Relaxed point defects in ZnZrN2 (Pna21)

Each is one defect in a periodic cell, named by the atoms that it adds and removes. Nearby atoms may have rearranged, and its site needn't be the most stable one. Unless it was free, the lattice is the bulk crystal's, which may come from another functional.

Zn in place of one N atom (N31Zn17Zr16, charge +4, atomic moments summing to 0.6 μB), loosely relaxed in r2SCAN+rVV10:
64
Lattice="0 0 10.3976 -6.0409 -6.8376 5.1988 6.0409 -6.8376 5.1988" pbc="T T T"
N 0.343 -2.434 2.053
Zr -0.549 -0.737 2.666
N 2.592 -6.021 4.649
N -0.458 -4.277 4.632
N -0.471 -0.743 4.8
Zr -2.477 -4.28 5.011
Zr 0.569 -6.008 5.108
Zr 3.617 -4.319 5.148
Zn 0.566 -2.622 5.119
N -3.027 -4.281 7.085
N 0.421 -2.716 7.131
N -2.573 -7.718 7.216
N 3.616 -7.608 7.209
N 0.515 -6.117 7.208
N 3.388 -4.242 7.229
N 0.433 -9.443 7.257
Zr -0.722 -1.067 7.445
Zr 2.482 -9.332 7.612
Zr -3.642 -9.397 7.732
Zr -0.584 -7.753 7.813
Zn 2.5 -6.003 7.779
Zn -0.23 -4.405 7.822
Zn -3.225 -6.04 7.896
N -0.548 -0.994 9.557
N 2.505 -9.403 9.675
N -3.503 -9.466 9.787
N -3.469 -6.025 9.847
N 2.557 -6.007 9.809
N -0.452 -4.293 9.779
N -0.516 -7.662 9.912
N -0.293 -11.186 10.022
Zn 0.563 -9.304 10.259
Zn 3.407 -7.732 10.32
Zn -2.538 -7.781 10.381
Zr 0.589 -5.97 10.413
Zr -2.396 -4.334 10.439
Zn 0.428 -2.558 10.395
Zr 3.566 -4.363 10.485
Zn 0.973 -11.421 11.795
N 0.389 -9.531 12.415
N -2.599 -7.777 12.405
N 3.297 -7.772 12.357
N 0.48 -5.997 12.496
N -2.474 -4.254 12.51
N 3.531 -4.297 12.568
Zr -0.602 -7.733 12.908
Zn -3.282 -6.015 12.924
Zn 2.495 -6.024 13.028
Zn -0.457 -4.244 13.003
Zr -3.689 -9.4 13.06
Zn -0.922 -10.832 13.227
Zr 2.342 -9.365 13.161
Zr -5.431 -6.158 14.766
N -0.496 -7.733 14.979
N -3.399 -6.086 14.955
N -0.459 -11.134 15.077
N -3.557 -9.505 15.165
N 2.536 -9.459 15.247
Zn 3.622 -7.68 15.55
Zn 0.469 -9.385 15.63
Zn -2.484 -7.763 15.587
Zr 0.636 -12.748 15.726
N 0.48 -12.893 17.833
Zn -0.549 -11.053 18.192

Zn in place of one N atom (N31Zn17Zr16, charge -2, atomic moments summing to 0.6 μB), loosely relaxed in r2SCAN+rVV10:
64
Lattice="0 0 10.3976 -6.0409 -6.8376 5.1988 6.0409 -6.8376 5.1988" pbc="T T T"
N 0.411 -2.65 2.016
Zr -0.823 -1.238 2.874
N 2.644 -5.947 4.64
N -0.449 -4.287 4.622
N -0.602 -0.925 4.949
Zr 0.638 -5.942 5.177
Zr -2.443 -4.362 5.213
Zr 3.661 -4.272 5.238
Zn 0.597 -2.639 5.192
N 0.432 -9.431 7.171
N 3.327 -7.774 7.195
N -2.463 -7.659 7.21
N 0.55 -5.991 7.241
N 0.516 -2.614 7.187
N -2.355 -4.196 7.284
N 3.4 -4.164 7.337
Zr -0.63 -0.895 7.382
Zr -3.629 -9.309 7.703
Zr -0.51 -7.704 7.748
Zr 2.382 -9.471 7.805
Zn 2.571 -6.002 7.761
Zn -0.395 -4.267 7.81
Zn -3.321 -5.942 7.851
N -0.54 -0.909 9.527
N -0.473 -11.073 9.647
N -3.475 -9.433 9.789
N -0.461 -7.668 9.829
N 2.58 -6.021 9.8
N -0.356 -4.255 9.833
N 2.47 -9.519 9.908
N -3.316 -5.951 9.912
Zr 0.531 -12.849 9.987
Zr 3.575 -4.282 10.337
Zr -2.364 -4.216 10.334
Zn 0.446 -9.44 10.37
Zn 3.363 -7.754 10.425
Zn -2.469 -7.721 10.364
Zr 0.603 -5.973 10.382
Zn 0.434 -2.452 10.393
N 0.36 -9.335 12.389
N -2.561 -7.667 12.384
N 3.307 -7.7 12.432
N -2.508 -4.246 12.411
N 3.453 -4.227 12.391
Zn 0.476 -12.906 12.539
N 0.51 -5.997 12.461
Zn -3.535 -5.963 12.836
Zr 2.378 -9.451 12.925
Zn -0.668 -10.94 13.024
Zr -0.602 -7.655 13
Zn 2.524 -5.952 13.007
Zn -0.527 -4.328 12.985
Zr -3.627 -9.294 13.068
N -3.436 -6.012 14.888
N 2.51 -9.41 14.987
N -0.458 -11.024 15.06
N -0.467 -7.624 15.082
N -3.538 -9.375 15.158
Zr 0.63 -12.78 15.31
Zn 0.55 -9.352 15.563
Zn 3.628 -7.687 15.555
Zn -2.504 -7.645 15.596
N 0.485 -12.851 17.542
Zn -0.56 -11.125 18.026

Zr in place of one N atom (N31Zn16Zr17, charge +1, atomic moments summing to 1.3 μB), loosely relaxed in r2SCAN+rVV10:
64
Lattice="0 0 10.3976 -6.0409 -6.8376 5.1988 6.0409 -6.8376 5.1988" pbc="T T T"
N 0.412 -2.44 2.035
Zr -0.472 -0.654 2.624
N -0.343 -4.253 4.592
N -3.598 -5.939 4.685
N 2.678 -5.945 4.666
N -0.5 -0.764 4.807
Zr -2.374 -4.234 4.907
Zr 0.633 -5.977 5.097
Zn 0.662 -2.608 5.1
Zr 3.704 -4.3 5.351
N -2.69 -4.21 7.084
N 0.428 -2.718 7.092
N -2.474 -7.748 7.244
N 3.594 -7.547 7.238
N 0.488 -5.996 7.176
Zr -0.708 -1.035 7.155
N 0.445 -9.361 7.286
N 3.343 -4.132 7.434
Zr 2.497 -9.268 7.609
Zn -0.576 -4.32 7.747
Zr -3.594 -9.389 7.75
Zr -0.542 -7.651 7.836
Zn 2.442 -5.948 7.785
Zn -3.572 -6.335 8.084
N -0.679 -1.124 9.369
N 2.499 -9.405 9.686
N -3.39 -9.461 9.84
N 2.537 -5.973 9.804
N -0.414 -4.283 9.795
N -0.331 -11.144 9.867
N -0.474 -7.627 9.948
N -3.312 -5.97 10.043
Zn 0.545 -9.278 10.231
Zn 3.376 -7.7 10.274
Zr 3.529 -4.252 10.364
Zn 0.396 -2.489 10.383
Zn -2.469 -7.76 10.472
Zr 0.604 -5.937 10.469
Zr -2.319 -4.28 10.549
Zr 1.189 -11.592 11.618
N 3.268 -7.74 12.316
N 0.515 -9.609 12.405
N 3.493 -4.279 12.436
N -2.525 -7.71 12.499
N 0.513 -6.035 12.551
N -2.431 -4.212 12.651
Zr -0.524 -7.817 12.947
Zn -3.354 -5.975 12.932
Zn 2.574 -5.998 13.029
Zn -0.363 -4.224 12.985
Zr -3.733 -9.296 13.101
Zn -0.815 -11.282 13.208
Zr 2.476 -9.386 13.195
N -0.512 -7.666 15.01
N -0.489 -11.002 15.171
N -3.596 -9.357 15.183
N 2.537 -9.446 15.331
Zr 0.66 -12.664 15.516
Zn -2.54 -7.623 15.627
Zn 3.667 -7.647 15.588
Zn 0.469 -9.319 15.651
N 0.481 -12.898 17.677
Zn -0.598 -10.978 18.13
Zr 0.407 -13.076 19.801

Zr in place of one N atom (N31Zn16Zr17, charge +3, atomic moments summing to 1.2 μB), loosely relaxed in r2SCAN+rVV10:
64
Lattice="0 0 10.3976 -6.0409 -6.8376 5.1988 6.0409 -6.8376 5.1988" pbc="T T T"
N 0.383 -2.419 2.021
Zr -0.493 -0.674 2.625
N -0.34 -4.255 4.592
N -3.641 -5.953 4.688
N 2.665 -5.972 4.654
Zr -2.374 -4.252 4.783
N -0.469 -0.734 4.804
Zr 0.631 -5.982 5.112
Zn 0.668 -2.615 5.093
Zr 3.676 -4.288 5.258
N -2.788 -4.254 7.09
N 0.447 -2.741 7.087
Zr -0.713 -1.078 7.131
N -2.553 -7.673 7.238
N 3.609 -7.541 7.238
N 0.496 -6.013 7.198
N 0.419 -9.356 7.309
N 3.429 -4.162 7.341
Zr 2.475 -9.25 7.595
Zr -3.613 -9.357 7.739
Zr -0.588 -7.646 7.815
Zn 2.47 -5.929 7.777
Zn -0.518 -4.336 7.767
Zn -3.401 -6.129 8.092
N -0.697 -1.15 9.341
N 2.492 -9.414 9.685
N -3.409 -9.433 9.814
N 2.543 -5.964 9.795
N -0.439 -4.288 9.798
N -0.306 -11.181 9.894
N -0.495 -7.638 9.93
Zn 0.539 -9.266 10.132
N -3.328 -5.962 10.055
Zn 3.339 -7.7 10.277
Zr 0.599 -5.947 10.439
Zr 3.533 -4.273 10.423
Zn 0.402 -2.512 10.358
Zn -2.481 -7.76 10.472
Zr -2.31 -4.294 10.618
Zr 1.205 -11.507 11.575
N 3.269 -7.758 12.307
N 0.568 -9.636 12.47
N -2.525 -7.73 12.503
N 0.506 -6.039 12.526
N 3.49 -4.262 12.491
N -2.441 -4.222 12.731
Zr -0.522 -7.809 12.949
Zn -3.369 -6.011 12.95
Zn 2.561 -6.01 13.023
Zn -0.325 -4.233 12.981
Zr -3.695 -9.348 13.08
Zn -0.773 -11.126 13.255
Zr 2.522 -9.378 13.254
N -0.519 -7.663 15.01
N -0.487 -11.011 15.195
N -3.59 -9.391 15.17
N 2.545 -9.461 15.399
Zr 0.661 -12.662 15.572
Zn -2.564 -7.64 15.61
Zn 3.666 -7.645 15.595
Zn 0.459 -9.313 15.668
N 0.466 -12.923 17.697
Zn -0.596 -10.989 18.143
Zr 0.384 -13.131 19.803

Zr in place of one N atom (N31Zn16Zr17, charge +5), loosely relaxed in r2SCAN+rVV10:
64
Lattice="0 0 10.3976 -6.0409 -6.8376 5.1988 6.0409 -6.8376 5.1988" pbc="T T T"
N 0.382 -2.432 2.037
Zr -0.545 -0.784 2.776
N -0.265 -4.23 4.564
N 2.749 -5.993 4.65
N -3.634 -5.932 4.687
Zr -2.28 -4.309 4.675
N -0.445 -0.771 4.886
Zr 0.712 -5.946 5.077
Zn 0.702 -2.607 5.145
Zr 3.667 -4.272 5.289
N -2.878 -4.158 7.024
N 0.567 -5.954 7.139
N 0.499 -2.717 7.131
N -2.713 -7.587 7.222
Zr -0.705 -1.101 7.22
N 0.351 -9.358 7.35
N 3.602 -7.592 7.321
N 3.557 -4.196 7.396
Zr 2.442 -9.286 7.54
Zr -0.678 -7.539 7.539
Zr -3.621 -9.355 7.754
Zn 2.504 -5.94 7.809
Zn -3.402 -5.901 7.924
Zn -0.288 -4.33 7.861
Zn 0.311 -9.225 9.439
N -0.669 -1.109 9.422
N 2.33 -9.557 9.734
N -0.598 -7.556 9.67
N -0.356 -11.119 9.842
N -3.398 -9.436 9.835
N 2.507 -6.052 9.819
N -0.438 -4.302 9.84
N -3.415 -5.939 9.913
Zn 3.166 -7.816 10.379
Zn -2.484 -7.71 10.389
Zr 0.555 -6.031 10.428
Zr 3.493 -4.317 10.364
Zn 0.43 -2.531 10.365
Zr -2.299 -4.403 10.674
Zr 1.258 -10.879 11.302
N 3.28 -7.805 12.368
N -2.476 -7.695 12.448
N 3.427 -4.273 12.431
N 0.501 -6.119 12.555
N 0.659 -9.592 12.728
N -2.418 -4.257 12.781
Zr -3.608 -9.345 13.034
Zn -3.398 -6.05 12.991
Zn 2.573 -6.026 13.013
Zn -0.246 -4.275 12.953
Zr -0.527 -7.829 13.093
Zn -0.606 -11.34 13.263
Zr 2.635 -9.368 13.456
N -3.589 -9.4 15.113
N -0.496 -11.077 15.227
N -0.525 -7.637 15.18
N 2.574 -9.517 15.6
Zn -2.67 -7.649 15.61
Zr 0.652 -12.701 15.676
Zn 0.426 -9.376 15.672
Zn 3.708 -7.631 15.692
N 0.484 -12.912 17.795
Zn -0.676 -11.076 18.025
Zr 0.397 -13.071 19.903

Zr in place of one N atom (N31Zn16Zr17, charge +7), loosely relaxed in r2SCAN+rVV10:
64
Lattice="0 0 10.3976 -6.0409 -6.8376 5.1988 6.0409 -6.8376 5.1988" pbc="T T T"
N 0.345 -2.431 2.045
Zr -0.538 -0.796 2.787
N -0.2 -4.268 4.536
N 2.733 -6.041 4.646
Zr -2.191 -4.311 4.609
N -3.599 -5.9 4.743
N -0.463 -0.776 4.889
Zr 0.728 -5.974 5.16
Zr 3.636 -4.288 5.206
Zn 0.69 -2.607 5.151
N -2.783 -4.103 7.086
N 0.474 -2.744 7.13
N -2.763 -7.57 7.21
N 0.533 -5.986 7.222
N 3.514 -4.231 7.305
Zr -0.715 -1.123 7.285
N 0.345 -9.421 7.358
N 3.625 -7.6 7.352
Zr 2.443 -9.293 7.528
Zr -0.705 -7.595 7.507
Zr -3.643 -9.356 7.744
Zn 2.503 -5.945 7.82
Zn -0.47 -4.325 7.791
Zn -3.129 -5.835 7.95
Zn 0.222 -9.279 9.416
N -0.641 -1.104 9.471
N -0.648 -7.597 9.639
N 2.343 -9.537 9.745
N -3.424 -9.431 9.806
N 2.522 -6.052 9.817
N -0.5 -4.3 9.805
N -3.466 -5.957 9.875
N -0.318 -11.186 10
Zr 0.53 -6.039 10.301
Zn 3.227 -7.784 10.389
Zn -2.51 -7.732 10.401
Zr 3.499 -4.357 10.407
Zn 0.423 -2.579 10.354
Zr -2.32 -4.43 10.683
Zr 1.421 -10.733 11.222
N 3.282 -7.808 12.386
N 0.505 -6.095 12.431
N -2.505 -7.72 12.463
N 3.451 -4.287 12.48
N 0.659 -9.533 12.71
N -2.417 -4.268 12.798
Zn -0.195 -4.299 12.911
Zr -3.646 -9.383 13.038
Zn -3.388 -6.064 13.014
Zn 2.531 -6.041 12.998
Zr -0.527 -7.746 13.06
Zn -0.783 -10.807 13.249
Zr 2.617 -9.318 13.522
N -0.469 -11.141 15.128
N -3.578 -9.447 15.128
N -0.507 -7.646 15.179
N 2.574 -9.517 15.646
Zn -2.662 -7.673 15.595
Zr 0.654 -12.732 15.741
Zn 0.416 -9.404 15.681
Zn 3.734 -7.632 15.718
N 0.491 -12.914 17.836
Zn -0.662 -11.125 18.012
Zr 0.446 -13.073 19.921

Zr in place of one N atom (N31Zn16Zr17, charge -1), loosely relaxed in r2SCAN+rVV10:
64
Lattice="0 0 10.3976 -6.0409 -6.8376 5.1988 6.0409 -6.8376 5.1988" pbc="T T T"
N 0.428 -2.47 2.047
Zr -0.449 -0.631 2.579
N -0.333 -4.258 4.592
N -3.596 -5.921 4.678
N 2.693 -5.93 4.661
N -0.512 -0.808 4.793
Zr -2.363 -4.244 4.978
Zr 0.645 -5.974 5.091
Zn 0.641 -2.586 5.095
Zr 3.719 -4.297 5.374
N -2.646 -4.213 7.114
N 0.457 -2.704 7.099
Zr -0.7 -1.006 7.149
N -2.426 -7.769 7.238
N 3.589 -7.557 7.233
N 0.509 -5.977 7.165
N 0.469 -9.366 7.3
N 3.356 -4.138 7.464
Zr 2.518 -9.289 7.626
Zn -0.578 -4.296 7.747
Zr -3.589 -9.385 7.755
Zr -0.504 -7.643 7.831
Zn 2.455 -5.956 7.79
Zn -3.574 -6.373 8.054
N -0.699 -1.159 9.358
N 2.493 -9.43 9.707
N -0.355 -11.124 9.842
N -3.386 -9.466 9.843
N 2.536 -5.987 9.807
N -0.401 -4.294 9.798
N -0.472 -7.617 9.939
N -3.324 -5.985 10.023
Zn 0.52 -9.293 10.254
Zn 3.411 -7.72 10.262
Zr 3.523 -4.246 10.354
Zn 0.387 -2.471 10.397
Zn -2.472 -7.756 10.474
Zr 0.608 -5.943 10.49
Zr -2.339 -4.28 10.495
Zr 1.193 -11.582 11.622
N 3.261 -7.738 12.304
N 0.414 -9.593 12.38
N 3.486 -4.278 12.427
N -2.535 -7.685 12.499
N 0.518 -6.033 12.565
N -2.433 -4.222 12.589
Zn -3.412 -5.954 12.932
Zr -0.526 -7.817 12.965
Zn 2.579 -6.005 13.026
Zn -0.39 -4.226 12.984
Zr -3.718 -9.287 13.105
Zn -0.798 -11.318 13.237
Zr 2.426 -9.386 13.178
N -0.521 -7.652 15.039
N -0.493 -10.969 15.231
N -3.595 -9.345 15.191
N 2.522 -9.439 15.3
Zr 0.63 -12.678 15.468
Zn -2.552 -7.598 15.628
Zn 3.681 -7.646 15.586
Zn 0.485 -9.298 15.659
N 0.47 -12.901 17.673
Zn -0.57 -11.018 18.093
Zr 0.392 -13.058 19.86

Zr in place of one N atom (N31Zn16Zr17, charge -3), loosely relaxed in r2SCAN+rVV10:
64
Lattice="0 0 10.3976 -6.0409 -6.8376 5.1988 6.0409 -6.8376 5.1988" pbc="T T T"
N 0.44 -2.483 2.042
Zr -0.437 -0.63 2.595
N -3.591 -5.945 4.642
N -0.32 -4.231 4.558
N 2.681 -5.904 4.66
Zr -2.394 -4.204 4.793
N -0.51 -0.811 4.795
Zr 0.636 -5.939 5.115
Zn 0.65 -2.575 5.1
Zr 3.729 -4.315 5.419
N -2.62 -4.238 6.921
N 0.452 -2.68 7.104
Zr -0.687 -0.961 7.109
N 0.503 -5.951 7.182
N 0.427 -9.369 7.313
N -2.438 -7.775 7.258
N 3.627 -7.501 7.256
Zr 2.521 -9.276 7.421
N 3.337 -4.136 7.513
Zn -0.682 -4.252 7.685
Zr -3.588 -9.402 7.762
Zr -0.506 -7.638 7.825
Zn 2.442 -5.963 7.817
Zn -3.539 -6.361 8.15
N -0.663 -1.105 9.364
N 2.496 -9.377 9.583
N 2.501 -6.008 9.833
N -0.434 -4.295 9.753
N -0.374 -11.104 9.854
N -3.375 -9.503 9.855
N -0.447 -7.66 9.935
Zn 0.597 -9.318 10.23
N -3.272 -6.129 10.153
Zn 3.391 -7.745 10.267
Zr -2.387 -4.335 10.405
Zr 3.505 -4.261 10.357
Zn 0.352 -2.474 10.395
Zn -2.41 -7.854 10.532
Zr 0.565 -5.946 10.48
Zr 1.261 -11.58 11.714
N 3.288 -7.799 12.333
N 0.454 -9.613 12.402
N 3.458 -4.311 12.432
N -2.5 -7.736 12.555
N 0.516 -6.055 12.555
N -2.428 -4.236 12.595
Zn -3.414 -5.978 12.848
Zn -0.401 -4.239 12.934
Zr -0.493 -7.842 13.001
Zn 2.574 -6.061 13.02
Zr -3.737 -9.291 13.152
Zn -0.796 -11.345 13.264
Zr 2.439 -9.448 13.307
N -0.545 -7.6 15.07
N -3.61 -9.353 15.232
N -0.528 -10.916 15.267
Zr 0.65 -12.635 15.362
N 2.494 -9.294 15.442
Zn 3.708 -7.586 15.595
Zn 0.456 -9.255 15.666
Zn -2.572 -7.578 15.65
N 0.482 -12.858 17.669
Zn -0.591 -11.022 18.079
Zr 0.412 -13.006 19.862

Zr in place of one N atom (N31Zn16Zr17, charge +2, atomic moments summing to 0.5 μB), loosely relaxed in r2SCAN+rVV10:
64
Lattice="0 0 10.3976 -6.0409 -6.8376 5.1988 6.0409 -6.8376 5.1988" pbc="T T T"
N 0.398 -2.427 2.03
Zr -0.467 -0.648 2.611
N -0.356 -4.251 4.594
N -3.628 -5.946 4.686
N 2.677 -5.948 4.665
N -0.473 -0.731 4.797
Zr -2.39 -4.233 4.855
Zr 0.628 -5.977 5.088
Zn 0.677 -2.622 5.092
Zr 3.704 -4.305 5.348
N -2.759 -4.221 7.081
N 0.42 -2.731 7.082
Zr -0.715 -1.055 7.116
N -2.507 -7.719 7.248
N 3.605 -7.535 7.239
N 0.477 -6.001 7.171
N 0.428 -9.355 7.289
N 3.341 -4.133 7.426
Zr 2.489 -9.252 7.583
Zr -3.598 -9.381 7.745
Zr -0.564 -7.644 7.833
Zn 2.434 -5.945 7.779
Zn -0.548 -4.329 7.761
Zn -3.553 -6.284 8.107
N -0.681 -1.132 9.342
N 2.502 -9.391 9.668
N -3.385 -9.466 9.832
N 2.53 -5.967 9.796
N -0.414 -4.288 9.801
N -0.302 -11.168 9.885
N -0.474 -7.639 9.952
N -3.298 -5.971 10.064
Zn 0.56 -9.275 10.168
Zn 3.357 -7.69 10.264
Zr 3.529 -4.257 10.368
Zn 0.397 -2.497 10.376
Zn -2.468 -7.772 10.477
Zr 0.603 -5.944 10.474
Zr -2.306 -4.286 10.582
Zr 1.189 -11.548 11.625
N 3.273 -7.735 12.302
N 3.498 -4.273 12.441
N 0.574 -9.635 12.456
N -2.518 -7.724 12.504
N 0.511 -6.042 12.561
N -2.436 -4.212 12.688
Zn -3.344 -5.991 12.937
Zr -0.52 -7.826 12.951
Zn 2.578 -5.994 13.028
Zn -0.352 -4.225 12.986
Zr -3.737 -9.303 13.103
Zn -0.821 -11.25 13.204
Zr 2.523 -9.37 13.23
N -0.518 -7.669 15.006
N -0.487 -11.022 15.156
N -3.601 -9.363 15.185
N 2.545 -9.447 15.374
Zr 0.678 -12.662 15.544
Zn 0.456 -9.327 15.648
Zn -2.557 -7.628 15.627
Zn 3.677 -7.634 15.593
N 0.477 -12.919 17.682
Zn -0.604 -10.972 18.139
Zr 0.4 -13.104 19.787

Zr in place of one N atom (N31Zn16Zr17, charge +4, atomic moments summing to 0.7 μB), loosely relaxed in r2SCAN+rVV10:
64
Lattice="0 0 10.3976 -6.0409 -6.8376 5.1988 6.0409 -6.8376 5.1988" pbc="T T T"
N 0.387 -2.424 2.032
Zr -0.545 -0.769 2.759
N -0.239 -4.232 4.544
N 2.745 -5.975 4.657
N -3.599 -5.919 4.682
Zr -2.271 -4.292 4.652
N -0.44 -0.769 4.868
Zr 0.705 -5.95 5.089
Zn 0.701 -2.607 5.152
Zr 3.694 -4.276 5.321
N -2.746 -4.182 7.105
N 0.461 -2.735 7.135
N -2.699 -7.617 7.228
N 0.521 -5.933 7.151
Zr -0.7 -1.084 7.237
N 3.597 -7.572 7.314
N 0.371 -9.366 7.372
N 3.532 -4.189 7.43
Zr 2.461 -9.288 7.542
Zr -0.667 -7.556 7.562
Zr -3.619 -9.374 7.759
Zn 2.462 -5.925 7.804
Zn -0.552 -4.312 7.774
Zn -3.393 -5.943 7.959
N -0.664 -1.104 9.436
Zn 0.334 -9.24 9.505
N 2.364 -9.544 9.729
N -0.593 -7.569 9.689
N -3.39 -9.454 9.845
N 2.507 -6.047 9.811
N -0.445 -4.304 9.823
N -0.344 -11.125 9.861
N -3.4 -5.957 9.944
Zr 3.5 -4.312 10.342
Zn 3.186 -7.804 10.367
Zn -2.475 -7.731 10.416
Zr 0.55 -6.02 10.412
Zn 0.424 -2.542 10.358
Zr -2.312 -4.369 10.636
Zr 1.339 -10.991 11.311
N 3.291 -7.785 12.355
N 3.437 -4.277 12.414
N -2.49 -7.72 12.466
N 0.507 -6.119 12.532
N 0.601 -9.598 12.724
N -2.406 -4.248 12.747
Zn -0.244 -4.277 12.931
Zn -3.378 -6.047 12.972
Zn 2.567 -6.018 13.012
Zr -3.648 -9.355 13.051
Zr -0.526 -7.837 13.091
Zn -0.586 -11.269 13.247
Zr 2.556 -9.345 13.409
N -3.593 -9.394 15.125
N -0.488 -11.073 15.235
N -0.528 -7.641 15.18
N 2.56 -9.48 15.565
Zn -2.651 -7.647 15.609
Zr 0.653 -12.703 15.67
Zn 0.428 -9.369 15.685
Zn 3.697 -7.631 15.677
N 0.494 -12.901 17.785
Zn -0.669 -11.077 18.036
Zr 0.417 -13.077 19.905

Zr in place of one N atom (N31Zn16Zr17, charge +6, atomic moments summing to 0.5 μB), loosely relaxed in r2SCAN+rVV10:
64
Lattice="0 0 10.3976 -6.0409 -6.8376 5.1988 6.0409 -6.8376 5.1988" pbc="T T T"
N 0.363 -2.422 2.036
Zr -0.539 -0.775 2.772
N 2.742 -6.021 4.642
N -0.239 -4.239 4.558
N -3.627 -5.922 4.719
Zr -2.241 -4.309 4.67
N -0.443 -0.758 4.88
Zr 0.719 -5.964 5.095
Zn 0.699 -2.595 5.14
Zr 3.648 -4.276 5.223
N -2.833 -4.136 7.034
N 0.494 -2.723 7.125
N -2.714 -7.583 7.211
N 0.562 -5.969 7.158
Zr -0.707 -1.105 7.239
N 3.61 -7.603 7.337
N 3.522 -4.213 7.327
N 0.356 -9.396 7.358
Zr 2.452 -9.305 7.542
Zr -0.672 -7.569 7.52
Zr -3.629 -9.349 7.736
Zn 2.504 -5.95 7.809
Zn -0.326 -4.332 7.841
Zn -3.207 -5.865 7.935
Zn 0.267 -9.246 9.429
N -0.673 -1.129 9.43
N -0.618 -7.568 9.658
N 2.318 -9.562 9.754
N -3.413 -9.424 9.806
N 2.508 -6.055 9.816
N -0.467 -4.308 9.826
N -0.342 -11.158 9.894
N -3.437 -5.943 9.888
Zn 3.178 -7.809 10.379
Zn -2.497 -7.718 10.39
Zr 0.543 -6.037 10.388
Zr 3.492 -4.343 10.402
Zn 0.423 -2.556 10.363
Zr -2.31 -4.415 10.688
Zr 1.323 -10.818 11.265
N 3.277 -7.814 12.368
N -2.494 -7.707 12.455
N 0.497 -6.103 12.517
N 3.44 -4.283 12.465
N 0.645 -9.57 12.715
N -2.415 -4.269 12.795
Zn -0.233 -4.272 12.942
Zr -3.626 -9.359 13.043
Zn -3.394 -6.056 13.016
Zn 2.557 -6.041 13.006
Zr -0.533 -7.788 13.081
Zn -0.732 -10.983 13.277
Zr 2.62 -9.357 13.473
N -3.582 -9.429 15.128
N -0.486 -11.104 15.195
N -0.519 -7.646 15.179
N 2.573 -9.521 15.613
Zn -2.661 -7.661 15.601
Zr 0.658 -12.711 15.721
Zn 0.428 -9.388 15.684
Zn 3.714 -7.638 15.705
N 0.488 -12.918 17.817
Zn -0.664 -11.107 18.042
Zr 0.407 -13.097 19.915

Zr in place of one N atom (N31Zn16Zr17, charge -2, atomic moments summing to 0.6 μB), loosely relaxed in r2SCAN+rVV10:
64
Lattice="0 0 10.3976 -6.0409 -6.8376 5.1988 6.0409 -6.8376 5.1988" pbc="T T T"
N 0.432 -2.476 2.045
Zr -0.452 -0.635 2.597
N -0.322 -4.249 4.579
N -3.589 -5.926 4.671
N 2.687 -5.923 4.662
N -0.528 -0.825 4.791
Zr -2.373 -4.219 4.89
Zr 0.642 -5.963 5.104
Zn 0.644 -2.579 5.1
Zr 3.721 -4.305 5.393
N -2.611 -4.186 7.028
N 0.459 -2.676 7.104
Zr -0.69 -0.965 7.115
N -2.428 -7.772 7.246
N 3.597 -7.534 7.234
N 0.504 -5.963 7.174
N 0.447 -9.361 7.3
Zr 2.514 -9.285 7.527
N 3.345 -4.135 7.484
Zr -3.59 -9.396 7.75
Zn -0.617 -4.265 7.71
Zr -0.507 -7.638 7.837
Zn 2.451 -5.959 7.799
Zn -3.575 -6.402 8.118
N -0.677 -1.125 9.358
N 2.492 -9.407 9.631
N -0.369 -11.11 9.849
N -3.384 -9.487 9.841
N 2.513 -6.006 9.814
N -0.426 -4.294 9.779
N -0.458 -7.641 9.946
N -3.285 -6.073 10.09
Zn 0.563 -9.31 10.246
Zn 3.397 -7.739 10.264
Zr 3.507 -4.257 10.354
Zn 0.365 -2.467 10.396
Zn -2.442 -7.817 10.508
Zr 0.588 -5.944 10.483
Zr -2.361 -4.322 10.468
Zr 1.237 -11.579 11.686
N 3.269 -7.763 12.318
N 0.445 -9.589 12.386
N 3.47 -4.297 12.43
N -2.518 -7.708 12.531
N 0.515 -6.035 12.557
N -2.425 -4.238 12.583
Zn -3.426 -5.968 12.894
Zr -0.509 -7.825 12.977
Zn 2.573 -6.028 13.024
Zn -0.391 -4.227 12.964
Zr -3.726 -9.286 13.134
Zr 2.438 -9.411 13.237
Zn -0.796 -11.334 13.253
N -0.526 -7.633 15.048
N -3.605 -9.347 15.218
N -0.529 -10.938 15.254
Zr 0.634 -12.653 15.387
N 2.523 -9.396 15.374
Zn -2.556 -7.587 15.638
Zn 3.697 -7.623 15.582
Zn 0.47 -9.284 15.657
N 0.484 -12.862 17.672
Zn -0.579 -11.02 18.08
Zr 0.401 -13.027 19.862
